Relaxed structures: R-3m CuRhO2(10-14) on P42/mnm SnO2(110)

1 cell of CuRhO2(10-14) on 1 of SnO2(110), with [1-210] along [001]; the film is strained by +4.3% and +0.2% in the plane and −2.4% along its normal. The learned potential PET-MAD placed the film on the substrate, for up to three pairs of terminations. DFT then relaxed up to 6 Å on each side of the interface, with the rest of the substrate held and the rest of the film rigid, and the same atoms of each slab alone.

The strained slab of R-3m CuRhO2(10-14) alone (10 Cu, 20 O and 10 Rh atoms), relaxed in r2SCAN+rVV10:
40
Lattice="3.2048 0 0 0 6.7203 0 0 0 35.84" pbc="T T F"
O 0.015 4.378 7.019
Rh 1.618 4.588 8.032
Cu 1.618 2.261 8.622
O 1.618 0.485 9.023
O 0.015 4.958 9.313
Rh 0.016 0.019 10.184
Cu 0.016 3.408 10.291
O 0.016 1.81 11.204
O 1.618 6.319 11.446
Rh 1.618 1.399 12.415
Cu 1.618 4.77 12.41
O 1.618 3.216 13.372
O 0.016 1.014 13.65
Rh 0.015 2.821 14.614
Cu 0.018 6.178 14.61
O 0.015 4.626 15.576
O 1.619 2.424 15.854
Cu 1.62 0.868 16.813
Rh 1.618 4.231 16.817
O 1.618 6.036 17.78
O 0.016 3.834 18.058
Cu 0.018 2.278 19.017
Rh 0.015 5.641 19.021
O 0.015 0.726 19.983
O 1.619 5.244 20.261
Rh 1.618 0.331 21.225
Cu 1.62 3.688 21.221
O 1.618 2.136 22.187
O 0.016 6.654 22.465
Rh 0.015 1.741 23.428
Cu 0.018 5.098 23.424
O 0.015 3.546 24.388
O 1.618 1.335 24.641
Cu 1.619 6.453 25.553
Rh 1.617 3.128 25.657
O 1.617 4.9 26.527
O 0.015 2.647 26.798
Cu 0.019 0.892 27.216
Rh 0.015 5.3 27.804
O 1.617 5.466 28.841
